Relaxed crystal structures

BaBi4O6Br2 (I4/mmm), relaxed in r2SCAN+rVV10:
{"group": "I4/mmm", "cell": {"a": 3.964, "c": 32.343}, "sites": [["Ba", "2a", 0, 0, 0], ["Bi", "4e", 0, 0, 0.2878], ["Bi", "4e", 0, 0, 0.4146], ["O", "4d", 0, 0.5, 0.25], ["O", "8g", 0, 0.5, 0.0568], ["Br", "4e", 0, 0, 0.1643]]}

Ba2Cu3O4Br2 (I4/mmm), relaxed in r2SCAN+rVV10:
{"group": "I4/mmm", "cell": {"a": 5.51, "c": 14.642}, "sites": [["Ba", "4e", 0, 0, 0.3691], ["Cu", "4c", 0, 0.5, 0], ["Cu", "2a", 0, 0, 0], ["O", "8h", 0.2469, 0.2469, 0], ["Br", "4d", 0, 0.5, 0.25]]}

Ba3Mn2O5Br (P4/mmm), relaxed in r2SCAN+rVV10:
{"group": "P4/mmm", "cell": {"a": 4.033, "c": 12.049}, "sites": [["Ba", "1c", 0.5, 0.5, 0], ["Ba", "2h", 0.5, 0.5, 0.3185], ["Mn", "2g", 0, 0, 0.1626], ["O", "1a", 0, 0, 0], ["O", "4i", 0, 0.5, 0.189], ["Br", "1b", 0, 0, 0.5]]}

Ba3In2O5Br (P4/mmm), relaxed in r2SCAN+rVV10:
{"group": "P4/mmm", "cell": {"a": 4.291, "c": 12.189}, "sites": [["Ba", "1c", 0.5, 0.5, 0], ["Ba", "2h", 0.5, 0.5, 0.3213], ["In", "2g", 0, 0, 0.1707], ["O", "1a", 0, 0, 0], ["O", "4i", 0, 0.5, 0.1967], ["Br", "1b", 0, 0, 0.5]]}

Tl2Ba3O5Br (P4/mmm), relaxed in r2SCAN+rVV10:
{"group": "P4/mmm", "cell": {"a": 4.432, "c": 12.124}, "sites": [["Ba", "1c", 0.5, 0.5, 0], ["Ba", "2h", 0.5, 0.5, 0.3239], ["Tl", "2g", 0, 0, 0.1804], ["O", "1a", 0, 0, 0], ["O", "4i", 0, 0.5, 0.2078], ["Br", "1b", 0, 0, 0.5]]}

Ag2Ba3O4Br (P4/mmm), relaxed in r2SCAN+rVV10:
{"group": "P4/mmm", "cell": {"a": 4.348, "c": 10.96}, "sites": [["Ba", "1c", 0.5, 0.5, 0], ["Ba", "2h", 0.5, 0.5, 0.3077], ["Ag", "2g", 0, 0, 0.1594], ["O", "4i", 0, 0.5, 0.1713], ["Br", "1b", 0, 0, 0.5]]}

Ag2Ba3O5Br (P4/mmm), relaxed in r2SCAN+rVV10:
{"group": "P4/mmm", "cell": {"a": 4.212, "c": 11.917}, "sites": [["Ba", "1c", 0.5, 0.5, 0], ["Ba", "2h", 0.5, 0.5, 0.3216], ["Ag", "2g", 0, 0, 0.183], ["O", "1a", 0, 0, 0], ["O", "4i", 0, 0.5, 0.1973], ["Br", "1b", 0, 0, 0.5]]}

Ba3Yb2O5Br (P4/mmm), relaxed in r2SCAN+rVV10:
{"group": "P4/mmm", "cell": {"a": 4.337, "c": 12.068}, "sites": [["Ba", "1c", 0.5, 0.5, 0], ["Ba", "2h", 0.5, 0.5, 0.3302], ["Yb", "2g", 0, 0, 0.1755], ["O", "1a", 0, 0, 0], ["O", "4i", 0, 0.5, 0.2137], ["Br", "1b", 0, 0, 0.5]]}

Ba3Eu2O5Br (Pmmm), relaxed in r2SCAN+rVV10:
{"group": "Pmmm", "cell": {"a": 4.561, "b": 8.488, "c": 12.616}, "sites": [["Ba", "2m", 0, 0.2196, 0], ["Ba", "4u", 0, 0.2534, 0.3359], ["Eu", "2s", 0.5, 0, 0.1788], ["Eu", "2t", 0.5, 0.5, 0.1783], ["O", "1b", 0.5, 0, 0], ["O", "1f", 0.5, 0.5, 0], ["O", "2q", 0, 0, 0.168], ["O", "2r", 0, 0.5, 0.227], ["O", "4v", 0.5, 0.2476, 0.2464], ["Br", "1d", 0.5, 0, 0.5], ["Br", "1h", 0.5, 0.5, 0.5]]}
